Relaxed point defects in Lu3Al5O12 (Ia-3d)

Each is one defect in a periodic cell, named by the atoms that it adds and removes. Nearby atoms may have rearranged, and its site needn't be the most stable one. Unless it was free, the lattice is the bulk crystal's, which may come from another functional.

O in place of one Al atom (Al19Lu12O49, charge +1, atomic moments summing to 1.8 μB), loosely relaxed in r2SCAN:
80
Lattice="5.9488 5.9488 -5.9488 5.9488 5.9488 5.9488 5.9488 -5.9488 -5.9488" pbc="T T T"
O 11.547 0.641 -10.108
Al 10.408 0.003 -8.922
Al 8.929 2.963 -8.914
O 13.158 2.343 -8.577
O 9.267 1.189 -8.294
Al 11.927 2.949 -7.449
O 8.305 3.349 -7.128
O 7.654 -0.374 -6.578
O 6.571 -4.152 -6.314
O 11.28 1.765 -6.323
O 12.557 4.173 -6.347
Lu 8.923 1.476 -5.982
Al 5.96 -5.92 -5.925
Al 8.899 -1.497 -5.948
Al 5.934 -0.054 -5.853
Al 8.94 4.474 -5.92
Lu 14.878 4.481 -5.919
O 6.495 1.74 -5.681
O 10.103 -0.36 -5.358
O 7.77 5.645 -5.282
O 13.676 6.33 -5.347
O 8.383 -2.694 -4.725
O 14.248 2.612 -4.748
O 9.551 3.322 -4.744
Lu 5.956 -3.005 -4.456
Al 5.927 2.942 -4.491
Lu 11.898 2.924 -4.473
O 11.705 5.192 -4.334
O 12.247 0.591 -4.175
O 6.318 -0.652 -4.148
O 8.553 1.172 -3.644
O 15.213 4.766 -3.607
O 4.732 2.345 -3.351
O 7.139 3.548 -3.372
O 9.436 7.114 -3.396
O 13.096 8.303 -3.325
Lu 4.455 -0.022 -2.966
Al 7.439 0.003 -2.964
Lu 10.416 0.024 -2.971
Al 8.905 2.899 -3.016
Al 14.861 2.982 -2.992
Lu 7.449 5.929 -2.951
Lu 13.363 5.942 -3.013
Al 8.956 -2.886 -2.905
O 10.419 6.195 -2.859
O 4.767 -2.387 -2.62
O 10.691 2.34 -2.622
O 13.087 3.592 -2.627
O 2.618 1.202 -2.355
O 8.579 -1.167 -2.337
O 9.081 4.578 -2.198
O 11.375 6.713 -1.932
O 6.298 0.645 -1.802
O 5.611 5.318 -1.795
Lu 5.942 2.981 -1.506
Al 11.882 2.991 -1.498
Lu 11.93 9.048 -1.498
O 8.269 2.585 -1.216
O 3.578 3.354 -1.225
O 9.561 8.616 -1.165
O 4.18 -0.365 -0.648
O 10.139 0.37 -0.613
O 7.721 6.318 -0.61
O 11.264 4.19 -0.365
Al 5.963 0.022 -0.069
Lu 2.985 1.486 -0.105
Al 8.939 1.494 -0.002
Al 5.945 5.937 -0.005
Al 8.932 7.444 -0.006
Lu 8.895 4.463 0.064
O 5.297 1.764 0.361
O 6.561 4.159 0.353
O 11.31 10.152 0.375
O 10.119 6.291 0.618
O 9.55 2.617 1.2
Al 5.939 2.96 1.487
O 8.566 4.742 2.382
O 4.768 3.631 2.631
Al 7.438 5.951 2.972
O 6.324 5.357 4.196

O in place of one Al atom (Al19Lu12O49, charge -1), loosely relaxed in r2SCAN:
80
Lattice="5.9488 5.9488 -5.9488 5.9488 5.9488 5.9488 5.9488 -5.9488 -5.9488" pbc="T T T"
O 11.533 0.6 -10.116
Al 8.918 -2.968 -8.918
Al 10.373 -0.01 -8.925
Al 14.851 2.989 -8.903
O 13.063 2.366 -8.557
O 9.26 1.194 -8.295
Al 11.873 2.971 -7.439
O 8.306 3.327 -7.153
O 7.75 -0.395 -6.522
O 12.542 4.166 -6.355
O 6.553 -4.175 -6.293
O 11.291 1.76 -6.312
Lu 8.911 1.461 -5.978
Al 8.947 -1.505 -5.935
Al 5.973 0.029 -5.948
Al 8.929 4.445 -5.936
Lu 14.859 4.471 -5.927
O 6.644 1.787 -5.472
O 7.696 5.553 -5.358
O 13.661 6.334 -5.373
O 10.141 -0.371 -5.32
O 14.252 2.596 -4.759
O 9.537 3.277 -4.769
O 8.278 -2.593 -4.74
Lu 5.955 -2.974 -4.452
Lu 11.922 2.954 -4.466
Al 5.957 3.003 -4.441
O 6.292 -0.63 -4.16
O 12.272 0.588 -4.191
O 11.667 5.161 -4.246
O 9.051 7.23 -3.721
O 8.581 1.169 -3.574
O 15.201 4.741 -3.599
O 10.025 5.625 -3.406
O 13.102 8.332 -3.354
O 4.752 2.379 -3.319
O 7.166 3.611 -3.309
Lu 4.462 0.014 -2.967
Al 7.433 -0.013 -2.977
Lu 10.419 -0.033 -2.981
Al 8.932 2.912 -3.027
Lu 7.445 5.959 -3.005
Al 14.859 8.907 -2.97
Lu 13.227 5.964 -2.914
O 4.73 -2.355 -2.617
O 10.708 2.337 -2.628
O 13.105 3.553 -2.59
O 8.564 -1.199 -2.351
O 2.623 1.193 -2.364
O 9.37 4.728 -2.433
O 6.312 0.636 -1.784
O 5.572 5.322 -1.778
O 11.714 6.708 -1.645
Lu 5.944 2.978 -1.479
Al 11.882 2.98 -1.479
Lu 11.876 8.82 -1.474
O 8.368 2.684 -1.216
O 3.609 3.314 -1.183
O 9.511 8.578 -1.204
O 4.175 -0.374 -0.623
O 10.12 0.36 -0.623
O 7.749 6.262 -0.648
O 11.26 4.174 -0.342
Al 5.95 -0.013 -0.013
Lu 2.961 1.469 0.008
Al 8.927 1.5 -0.016
Al 5.953 5.933 -0.011
Al 8.93 7.425 -0.026
Al 11.889 11.878 -0.013
Lu 8.959 4.481 0.066
O 5.319 1.754 0.359
O 6.558 4.153 0.36
O 11.26 10.107 0.353
O 10.129 6.326 0.648
O 9.548 2.608 1.201
Al 5.925 2.952 1.495
O 8.574 4.749 2.346
O 4.732 3.583 2.619
Al 7.44 5.944 2.974
O 6.301 5.35 4.164

O in place of one Al atom (Al19Lu12O49, charge -3), loosely relaxed in r2SCAN:
80
Lattice="5.9488 5.9488 -5.9488 5.9488 5.9488 5.9488 5.9488 -5.9488 -5.9488" pbc="T T T"
O 11.538 0.586 -10.139
Al 10.419 -0.016 -8.923
O 13.048 2.363 -8.557
O 9.285 1.188 -8.328
Al 11.862 2.949 -7.447
O 8.309 3.304 -7.159
O 7.742 -0.366 -6.487
O 12.565 4.15 -6.42
O 6.548 -4.194 -6.317
O 11.254 1.778 -6.296
Al 8.943 -1.486 -5.951
Lu 8.895 1.471 -5.973
Lu 14.845 4.451 -5.962
Al 8.921 4.43 -5.949
Al 11.889 5.897 -5.948
Al 5.99 -0.029 -5.842
O 6.596 1.768 -5.492
O 7.688 5.521 -5.39
O 13.69 6.313 -5.371
O 10.131 -0.347 -5.344
O 8.215 -2.517 -4.771
O 14.245 2.611 -4.745
O 9.508 3.297 -4.749
Lu 5.96 -3.035 -4.455
Al 5.915 2.977 -4.456
Lu 11.862 3.027 -4.46
O 11.72 5.116 -4.32
O 12.247 0.576 -4.175
O 6.274 -0.631 -4.114
O 9.005 7.269 -3.816
O 8.567 1.184 -3.579
O 15.223 4.736 -3.593
O 13.149 8.371 -3.383
O 4.723 2.344 -3.323
O 7.109 3.558 -3.337
Lu 13.265 5.913 -3.113
Al 8.88 -2.994 -3.017
Lu 4.44 -0.007 -2.953
Al 7.429 0.002 -2.953
Lu 10.401 -0.012 -2.996
Al 8.905 2.984 -2.955
Al 14.858 2.964 -2.964
Lu 7.618 5.921 -2.982
O 4.724 -2.372 -2.629
O 10.696 2.342 -2.602
O 13.114 3.559 -2.582
O 10.98 7.106 -2.629
O 8.563 -1.19 -2.358
O 2.599 1.186 -2.379
O 9.135 4.635 -2.223
O 6.28 0.612 -1.777
O 5.591 5.32 -1.767
O 11.943 6.614 -1.617
Lu 5.959 2.973 -1.476
Al 11.887 2.985 -1.481
Lu 11.845 8.841 -1.534
O 8.25 2.523 -1.194
O 3.6 3.314 -1.183
O 9.459 8.601 -1.197
O 4.16 -0.396 -0.646
O 10.128 0.335 -0.629
O 7.703 6.316 -0.577
O 11.311 4.174 -0.323
Lu 8.948 4.464 -0.107
Al 8.946 1.473 -0.003
Al 5.947 5.931 -0.001
Al 8.916 7.436 -0.008
Al 11.89 11.859 -0.005
Lu 2.963 1.462 0.06
O 5.322 1.733 0.333
O 11.234 10.087 0.337
O 6.534 4.134 0.362
O 10.144 6.325 0.588
O 9.573 2.617 1.165
Al 5.898 2.902 1.506
O 8.584 4.754 2.361
O 4.703 3.663 2.565
Al 8.92 2.965 2.952
Al 7.427 5.924 2.966
O 6.292 5.31 4.159

O in place of one Al atom (Al19Lu12O49, charge -5), loosely relaxed in r2SCAN:
80
Lattice="5.9488 5.9488 -5.9488 5.9488 5.9488 5.9488 5.9488 -5.9488 -5.9488" pbc="T T T"
O 11.464 0.657 -10.017
Al 8.931 -2.957 -8.886
Al 8.958 2.987 -8.907
Al 10.437 0.008 -8.816
O 13.048 2.239 -8.617
O 9.319 1.215 -8.224
Al 11.97 2.989 -7.457
O 8.483 3.395 -7.16
O 7.763 -0.367 -6.524
O 6.602 -4.069 -6.381
O 11.321 1.818 -6.319
O 12.482 4.22 -6.314
Lu 15.004 4.564 -6.117
Al 8.931 -1.507 -5.873
Al 6.045 0.046 -5.861
Al 11.983 0.101 -5.907
Lu 8.975 1.52 -5.908
Al 9.028 4.494 -5.941
Al 11.939 6.04 -5.848
O 6.764 1.809 -5.632
O 10.164 -0.365 -5.363
O 7.825 5.517 -5.291
O 13.703 6.269 -5.129
O 8.184 -2.67 -4.797
O 14.182 2.687 -4.659
O 9.621 3.373 -4.737
Lu 5.871 -3.208 -4.506
Al 5.912 2.691 -4.359
Lu 11.935 3.031 -4.431
O 12.214 0.819 -4.143
O 11.526 5.376 -4.132
O 6.426 -0.349 -4.048
O 8.631 1.292 -3.663
O 9.225 7.104 -3.708
O 7.092 3.554 -3.372
O 15.284 4.74 -3.409
O 13.187 8.235 -3.263
Lu 7.391 5.876 -3.209
Al 8.834 -3.059 -3.061
O 4.782 2.231 -3.063
Al 8.936 3.012 -2.965
Al 10.385 6.024 -2.963
Lu 4.599 -0.007 -2.89
Lu 13.413 5.992 -2.919
Lu 10.499 -0.163 -2.847
Al 7.644 0.142 -2.746
O 4.818 -2.368 -2.646
O 10.684 2.534 -2.557
O 13.106 3.673 -2.577
O 8.469 -1.367 -2.518
O 2.567 1.148 -2.394
O 9.249 4.819 -2.368
O 5.695 5.357 -1.715
O 11.526 6.534 -1.73
O 6.393 0.693 -1.629
Al 11.9 3.082 -1.457
O 9.379 8.477 -1.365
Lu 11.731 9.058 -1.391
O 9.089 0.56 -1.303
Lu 5.935 3.057 -1.342
O 8.176 2.889 -1.161
O 3.576 3.303 -1.128
O 10.953 -0.938 -0.95
O 4.233 -0.25 -0.592
O 7.845 6.432 -0.363
O 11.301 4.236 -0.251
Lu 2.737 1.441 -0.074
Al 8.635 1.591 -0.035
Lu 9.004 4.609 -0.009
Al 9.145 7.647 0.14
O 6.639 4.322 0.446
O 5.594 1.902 0.483
O 10.599 9.106 0.558
O 10.266 6.402 0.691
O 9.501 2.575 1.146
Al 6.089 3.207 1.701
O 8.833 4.788 2.227
O 4.578 3.431 2.522
Al 7.536 5.914 2.689
O 6.5 4.647 3.138

O in place of one Al atom (Al19Lu12O49, charge +2, atomic moments summing to 0.8 μB), loosely relaxed in r2SCAN:
80
Lattice="5.9488 5.9488 -5.9488 5.9488 5.9488 5.9488 5.9488 -5.9488 -5.9488" pbc="T T T"
O 11.561 0.635 -10.094
Al 10.41 0.002 -8.92
Al 8.931 2.958 -8.904
O 13.176 2.338 -8.567
O 9.255 1.176 -8.293
Al 11.927 2.948 -7.443
O 8.306 3.355 -7.129
O 7.649 -0.372 -6.58
O 6.573 -4.151 -6.316
O 11.285 1.756 -6.326
O 12.544 4.185 -6.325
Lu 8.924 1.483 -5.986
Al 5.964 -5.918 -5.921
Al 8.9 -1.5 -5.948
Al 8.947 4.478 -5.92
Lu 14.888 4.486 -5.916
Al 5.958 -0.076 -5.793
O 6.475 1.731 -5.699
O 10.101 -0.361 -5.357
O 13.669 6.335 -5.36
O 7.78 5.653 -5.273
O 14.248 2.616 -4.756
O 8.391 -2.698 -4.719
O 9.557 3.32 -4.749
Lu 5.955 -3.021 -4.451
Al 5.924 2.937 -4.495
Lu 11.9 2.898 -4.47
O 11.687 5.191 -4.339
O 12.252 0.597 -4.181
O 6.325 -0.668 -4.117
O 8.551 1.18 -3.645
O 15.215 4.77 -3.613
O 7.141 3.539 -3.374
O 9.475 7.085 -3.407
O 4.733 2.344 -3.349
O 13.077 8.28 -3.302
Lu 4.45 -0.015 -2.958
Al 7.44 0.019 -2.954
Lu 10.424 0.03 -2.973
Al 8.916 2.894 -3.033
Al 14.865 2.982 -2.999
Lu 13.388 5.914 -3.018
Al 8.942 -2.838 -2.899
Lu 7.432 5.892 -2.942
O 10.398 6.197 -2.893
O 4.77 -2.389 -2.616
O 10.696 2.326 -2.625
O 13.084 3.6 -2.633
O 2.613 1.206 -2.371
O 8.571 -1.147 -2.315
O 9.109 4.565 -2.18
O 11.305 6.724 -2.027
O 6.303 0.66 -1.79
O 5.61 5.307 -1.796
Lu 5.935 2.993 -1.506
Al 11.879 2.996 -1.498
Lu 11.933 9.083 -1.489
O 8.285 2.607 -1.223
O 3.573 3.36 -1.233
O 9.558 8.608 -1.179
O 4.176 -0.35 -0.661
O 10.146 0.37 -0.61
O 7.725 6.308 -0.61
O 11.278 4.193 -0.35
Al 5.951 0.042 -0.078
Lu 2.961 1.493 -0.147
Al 8.948 1.498 -0.003
Al 5.942 5.932 -0.006
Al 8.932 7.442 -0.008
Lu 8.896 4.465 0.082
O 5.284 1.766 0.368
O 6.565 4.156 0.361
O 11.309 10.156 0.38
O 10.132 6.294 0.612
O 9.543 2.615 1.212
Al 5.935 2.959 1.492
O 8.566 4.738 2.38
O 4.76 3.633 2.634
Al 7.437 5.95 2.969
O 6.325 5.363 4.197

O in place of one Al atom (Al19Lu12O49, charge -2, atomic moments summing to 0.9 μB), loosely relaxed in r2SCAN:
80
Lattice="5.9488 5.9488 -5.9488 5.9488 5.9488 5.9488 5.9488 -5.9488 -5.9488" pbc="T T T"
O 11.545 0.609 -10.133
Al 10.431 -0.008 -8.925
O 13.056 2.396 -8.548
O 9.28 1.19 -8.33
Al 11.863 2.966 -7.438
O 8.297 3.319 -7.149
O 7.718 -0.348 -6.553
O 12.553 4.159 -6.381
O 6.553 -4.181 -6.31
O 11.248 1.782 -6.3
Al 8.923 -1.472 -5.976
Lu 8.912 1.484 -5.968
Lu 14.854 4.445 -5.969
Al 8.927 4.445 -5.937
Al 5.948 5.941 -5.94
Al 11.903 5.921 -5.94
Al 5.968 -0.038 -5.848
O 6.573 1.766 -5.558
O 10.123 -0.35 -5.351
O 7.696 5.54 -5.378
O 13.71 6.295 -5.342
O 8.222 -2.499 -4.775
O 14.262 2.618 -4.76
O 9.52 3.305 -4.743
Al 5.914 2.955 -4.464
Lu 11.865 3.023 -4.458
Lu 5.955 -3.016 -4.447
O 11.725 5.163 -4.282
O 12.241 0.596 -4.177
O 6.284 -0.623 -4.126
O 9.016 7.28 -3.789
O 8.564 1.175 -3.601
O 15.232 4.738 -3.587
O 7.11 3.535 -3.354
O 13.105 8.323 -3.353
O 4.727 2.331 -3.329
Lu 13.323 5.907 -3.055
Al 8.88 -2.981 -3.021
Lu 10.405 -0.001 -2.995
Al 2.969 2.96 -2.969
Lu 7.608 5.925 -2.977
Lu 4.435 -0.015 -2.947
Al 7.434 -0.004 -2.95
Al 8.893 2.975 -2.947
O 10.895 6.631 -2.733
O 4.719 -2.362 -2.62
O 10.69 2.335 -2.603
O 13.111 3.562 -2.591
O 2.602 1.19 -2.377
O 8.574 -1.197 -2.349
O 9.097 4.614 -2.216
O 6.287 0.599 -1.769
O 5.602 5.324 -1.774
O 11.771 6.716 -1.628
Lu 5.962 2.975 -1.491
Al 11.885 2.98 -1.485
Lu 11.907 8.975 -1.506
O 8.241 2.5 -1.189
O 3.6 3.324 -1.195
O 9.55 8.549 -1.228
O 4.168 -0.381 -0.625
O 10.135 0.335 -0.625
O 7.708 6.331 -0.584
O 11.309 4.183 -0.342
Lu 8.926 4.452 -0.105
Al 8.947 1.466 0.005
Al 5.951 5.945 -0.011
Al 8.933 7.433 -0.015
Lu 2.971 1.484 0.061
O 5.336 1.749 0.341
O 11.256 10.102 0.349
O 6.549 4.155 0.355
O 10.131 6.302 0.607
O 9.559 2.62 1.175
Al 5.924 2.937 1.485
O 8.558 4.743 2.372
O 4.733 3.614 2.592
Al 8.914 2.965 2.951
Al 7.427 5.941 2.961
O 6.296 5.325 4.163

O in place of one Al atom (Al19Lu12O49, charge -4, atomic moments summing to 0.9 μB), loosely relaxed in r2SCAN:
80
Lattice="5.9488 5.9488 -5.9488 5.9488 5.9488 5.9488 5.9488 -5.9488 -5.9488" pbc="T T T"
O 11.5 0.737 -9.954
Al 8.937 2.995 -8.9
Al 10.422 0.014 -8.845
O 13.087 2.323 -8.591
O 9.275 1.201 -8.24
Al 11.938 2.985 -7.457
O 8.426 3.356 -7.135
O 7.737 -0.399 -6.553
O 6.68 -4.008 -6.347
O 11.304 1.788 -6.341
O 12.494 4.192 -6.304
Lu 14.986 4.546 -6
Al 8.934 -1.511 -5.913
Al 5.998 0.029 -5.919
Al 11.932 0.048 -5.928
Lu 8.951 1.491 -5.926
Al 9.007 4.469 -5.93
Al 11.921 5.981 -5.895
O 6.738 1.743 -5.599
O 10.144 -0.365 -5.354
O 7.879 5.539 -5.222
O 13.652 6.301 -5.16
O 8.277 -2.648 -4.764
O 14.253 2.651 -4.708
O 9.613 3.321 -4.744
Lu 5.917 -3.129 -4.496
Lu 11.924 3 -4.455
Al 5.976 2.738 -4.361
O 12.264 0.775 -4.202
O 11.506 5.353 -4.154
O 6.35 -0.508 -4.125
O 8.597 1.244 -3.624
O 9.247 7.135 -3.622
O 15.255 4.757 -3.482
O 7.144 3.546 -3.333
O 13.147 8.288 -3.292
O 4.805 2.229 -3.132
Lu 7.398 5.907 -3.134
Al 8.88 -3.013 -3.012
Al 2.997 2.986 -2.961
Al 8.942 2.983 -2.956
Al 10.387 5.99 -2.963
Lu 10.509 -0.085 -2.868
Lu 4.548 -0.009 -2.906
Al 7.538 0.039 -2.911
Lu 13.387 5.98 -2.935
O 4.778 -2.36 -2.622
O 10.712 2.466 -2.595
O 13.104 3.653 -2.629
O 8.528 -1.298 -2.475
O 2.607 1.186 -2.395
O 9.278 4.771 -2.36
O 11.531 6.562 -1.755
O 6.418 0.629 -1.688
O 5.636 5.303 -1.727
Al 11.915 3.053 -1.479
Lu 5.937 3.037 -1.396
Lu 11.782 9.084 -1.376
O 9.431 8.546 -1.283
O 9.358 0.617 -1.157
O 3.588 3.318 -1.173
O 8.174 2.829 -1.136
O 10.856 -0.661 -0.833
O 4.224 -0.311 -0.635
O 7.774 6.349 -0.524
O 11.257 4.225 -0.318
Lu 2.809 1.443 -0.036
Al 8.681 1.599 0.033
Lu 8.992 4.557 -0.009
Al 8.986 7.527 0.035
O 5.448 1.827 0.409
O 6.58 4.261 0.474
O 10.208 6.418 0.628
O 10.859 9.452 0.559
O 9.509 2.609 1.191
Al 5.994 3.045 1.598
O 8.774 4.8 2.229
O 4.655 3.483 2.595
Al 7.535 5.95 2.757
O 6.521 4.851 3.502

Lu in place of one O atom (Al20Lu13O47, charge +1), loosely relaxed in r2SCAN:
80
Lattice="5.9488 5.9488 -5.9488 5.9488 5.9488 5.9488 5.9488 -5.9488 -5.9488" pbc="T T T"
Al 11.786 -0.011 -11.749
O 11.516 0.667 -10.063
Al 8.954 -2.893 -8.944
Al 10.357 0.047 -8.914
O 13.124 2.374 -8.575
O 9.227 1.256 -8.293
Al 11.926 3.019 -7.471
O 8.266 3.709 -7.302
O 7.676 -0.351 -6.656
O 11.105 1.87 -6.439
O 6.546 -4.21 -6.288
O 12.536 4.184 -6.302
Al 8.833 -1.5 -6.007
Al 11.629 0.088 -6.043
Lu 14.85 4.508 -5.981
Lu 8.861 1.485 -5.946
Al 8.945 4.536 -5.879
O 6.585 1.817 -5.63
O 9.994 -0.353 -5.393
O 7.702 5.601 -5.269
O 13.645 6.331 -5.294
O 8.255 -2.609 -4.791
O 14.385 2.565 -4.81
O 9.477 3.322 -4.78
Lu 5.973 -2.96 -4.487
Lu 11.706 3.069 -4.527
Al 5.919 2.936 -4.416
O 6.347 -0.588 -4.205
O 11.522 5.361 -4.175
O 8.574 1.216 -3.653
O 15.168 4.802 -3.559
O 9.258 7.168 -3.615
O 4.721 2.307 -3.269
O 7.121 3.579 -3.309
O 13.112 8.355 -3.311
Al 8.919 -2.913 -3.052
Al 7.489 0.019 -2.994
Lu 10.576 -0.011 -2.995
Al 8.883 2.934 -2.992
Lu 7.423 5.969 -2.973
Al 10.377 5.97 -3.008
Lu 13.337 6.002 -3.002
Lu 4.535 -0.029 -2.929
O 4.79 -2.342 -2.656
O 13.096 3.467 -2.717
O 10.67 2.35 -2.633
O 8.587 -1.179 -2.38
O 9.279 4.726 -2.421
O 2.566 0.899 -2.242
O 6.357 0.62 -1.771
O 5.541 5.358 -1.787
O 11.463 6.586 -1.772
Al 11.922 2.895 -1.53
Lu 5.952 2.999 -1.462
Lu 11.781 8.903 -1.481
O 9.597 8.687 -1.307
O 8.285 2.601 -1.219
O 3.529 3.306 -1.228
O 7.879 6.354 -0.703
O 10.072 0.366 -0.559
O 4.225 -0.328 -0.544
O 11.324 4.159 -0.42
Lu 9.066 4.393 -0.16
Al 9.14 7.49 -0.215
Al 5.971 0.062 0.01
Lu 2.958 1.494 0.004
Al 8.882 1.482 -0.01
Al 11.916 5.938 -0.021
O 6.635 4.307 0.321
O 5.391 1.861 0.366
O 11.124 10.078 0.535
O 10.167 6.333 0.602
O 9.586 2.586 1.142
Al 6.012 3.116 1.486
Lu 7.721 6.477 1.572
O 8.75 4.675 2.239
O 4.723 3.608 2.546
Al 9.003 2.947 2.876
Al 7.543 5.212 3.658
O 6.064 5.158 4.514

Lu in place of one O atom (Al20Lu13O47, charge +3), loosely relaxed in r2SCAN:
80
Lattice="5.9488 5.9488 -5.9488 5.9488 5.9488 5.9488 5.9488 -5.9488 -5.9488" pbc="T T T"
O 11.588 0.581 -10.139
Al 10.382 -0.001 -8.981
Al 8.984 2.917 -8.975
Al 8.943 -2.933 -8.917
O 13.115 2.346 -8.559
O 9.262 1.202 -8.339
Al 11.911 3.007 -7.463
O 8.353 3.517 -7.122
O 7.667 -0.335 -6.663
O 11.156 1.847 -6.381
O 6.541 -4.177 -6.311
O 12.544 4.177 -6.302
Al 8.822 -1.474 -6.006
Al 11.624 0.062 -6.035
Lu 8.828 1.501 -5.967
Lu 14.85 4.496 -5.985
Al 9.106 4.455 -5.765
O 7.762 5.592 -5.744
O 6.533 1.803 -5.641
O 9.977 -0.333 -5.374
O 13.658 6.324 -5.321
O 8.254 -2.596 -4.784
O 14.268 2.439 -4.737
O 9.548 3.276 -4.666
Lu 5.974 -2.967 -4.493
Al 5.937 3.013 -4.494
Lu 11.757 3.061 -4.491
O 6.337 -0.597 -4.226
O 11.475 5.361 -4.216
O 9.212 7.127 -3.659
O 8.528 1.229 -3.633
O 15.202 4.742 -3.647
O 7.136 3.667 -3.376
O 4.745 2.366 -3.339
O 13.106 8.332 -3.306
Lu 10.399 0.036 -3.052
Al 8.901 -2.923 -3.035
Lu 4.583 0.002 -3.005
Al 7.457 0.008 -3.004
Al 8.875 2.943 -2.959
Al 10.371 5.975 -3.005
Lu 13.347 5.965 -3.008
Lu 7.394 6.009 -2.877
O 4.792 -2.353 -2.676
O 13.09 3.533 -2.692
O 10.656 2.354 -2.592
O 8.56 -1.189 -2.382
O 9.244 4.774 -2.364
O 2.607 1.061 -2.243
O 6.331 0.627 -1.795
O 5.536 5.342 -1.784
O 11.462 6.597 -1.791
Al 2.022 -0.656 -1.715
Al 11.906 2.945 -1.52
Lu 5.944 3.009 -1.507
Lu 11.798 8.911 -1.54
O 9.563 8.629 -1.272
O 8.242 2.618 -1.22
O 3.566 3.348 -1.222
O 4.205 -0.378 -0.655
O 10.079 0.364 -0.638
O 7.726 6.353 -0.518
O 11.294 4.183 -0.407
Lu 9.042 4.404 -0.167
Al 9.055 7.467 -0.145
Al 5.987 0.036 -0.029
Al 11.804 0.042 -0.034
Al 8.89 1.493 -0.023
Lu 3.043 1.569 0.038
Al 11.899 5.951 -0.04
O 5.367 1.826 0.325
O 11.266 10.147 0.304
O 6.61 4.318 0.443
O 10.088 6.277 0.632
O 9.539 2.645 1.144
Al 5.983 3.023 1.481
Lu 7.578 6.383 1.831
O 4.712 3.584 2.545
O 8.608 4.706 2.593
O 6.254 5.348 4.028

Lu in place of one O atom (Al20Lu13O47, charge +5), loosely relaxed in r2SCAN:
80
Lattice="5.9488 5.9488 -5.9488 5.9488 5.9488 5.9488 5.9488 -5.9488 -5.9488" pbc="T T T"
O 11.568 0.592 -10.169
Al 10.364 -0.015 -9.046
Al 8.907 -2.944 -8.906
O 13.1 2.292 -8.552
O 9.309 1.201 -8.302
Al 11.933 2.954 -7.416
O 8.349 3.535 -7.122
O 7.722 -0.319 -6.604
O 6.571 -4.17 -6.295
Al 11.696 -0.055 -6.273
O 12.52 4.22 -6.328
O 11.403 1.748 -6.16
Al 8.894 -1.451 -5.964
Lu 14.839 4.497 -5.965
Lu 8.848 1.502 -5.941
Al 9.1 4.459 -5.744
O 7.738 5.592 -5.726
O 6.557 1.793 -5.634
O 10.12 -0.298 -5.346
O 13.656 6.339 -5.332
O 8.283 -2.566 -4.749
O 14.096 2.358 -4.682
O 9.598 3.268 -4.672
Lu 5.964 -2.955 -4.472
Al 5.93 3.026 -4.538
Lu 11.827 3.283 -4.46
O 6.3 -0.619 -4.228
O 11.48 5.426 -4.242
O 15.18 4.728 -3.693
O 9.219 7.12 -3.657
O 8.532 1.19 -3.611
O 4.719 2.384 -3.391
O 7.157 3.634 -3.425
O 13.115 8.367 -3.301
Lu 4.549 0.045 -3.062
Al 3.044 -3.01 -3.013
Al 8.868 -2.974 -2.992
Al 7.398 -0.003 -3.007
Al 8.87 2.925 -2.993
Lu 7.417 5.953 -2.997
Al 10.386 5.989 -2.992
Lu 13.373 6.007 -2.982
Lu 10.243 -0.092 -2.92
O 10.871 2.15 -2.745
O 13.092 3.64 -2.654
O 4.784 -2.399 -2.606
O 9.298 4.725 -2.406
O 8.489 -1.205 -2.339
O 2.573 1.107 -2.293
O 5.545 5.244 -1.917
O 6.29 0.666 -1.817
O 11.501 6.59 -1.794
Al 2.081 -0.63 -1.688
Lu 5.919 2.938 -1.581
Al 11.935 2.919 -1.529
Lu 11.795 8.855 -1.523
O 8.272 2.637 -1.235
O 3.582 3.364 -1.22
O 9.51 8.599 -1.21
O 4.143 -0.339 -0.676
O 10.075 0.37 -0.66
O 7.675 6.274 -0.538
O 11.29 4.163 -0.437
Lu 9.083 4.427 -0.168
Al 5.979 0.088 -0.051
Al 8.945 7.436 -0.094
Al 11.806 0.073 -0.031
Al 8.887 1.512 -0.012
Lu 3.024 1.601 0.044
Al 11.913 5.945 -0.042
O 11.289 10.17 0.241
O 5.384 1.887 0.319
O 6.531 4.495 0.642
O 10.086 6.295 0.602
O 9.538 2.663 1.156
Al 5.952 3.053 1.519
Lu 7.319 6.315 1.953
O 4.675 3.572 2.617
O 8.625 4.785 2.56
O 6.313 5.444 3.863
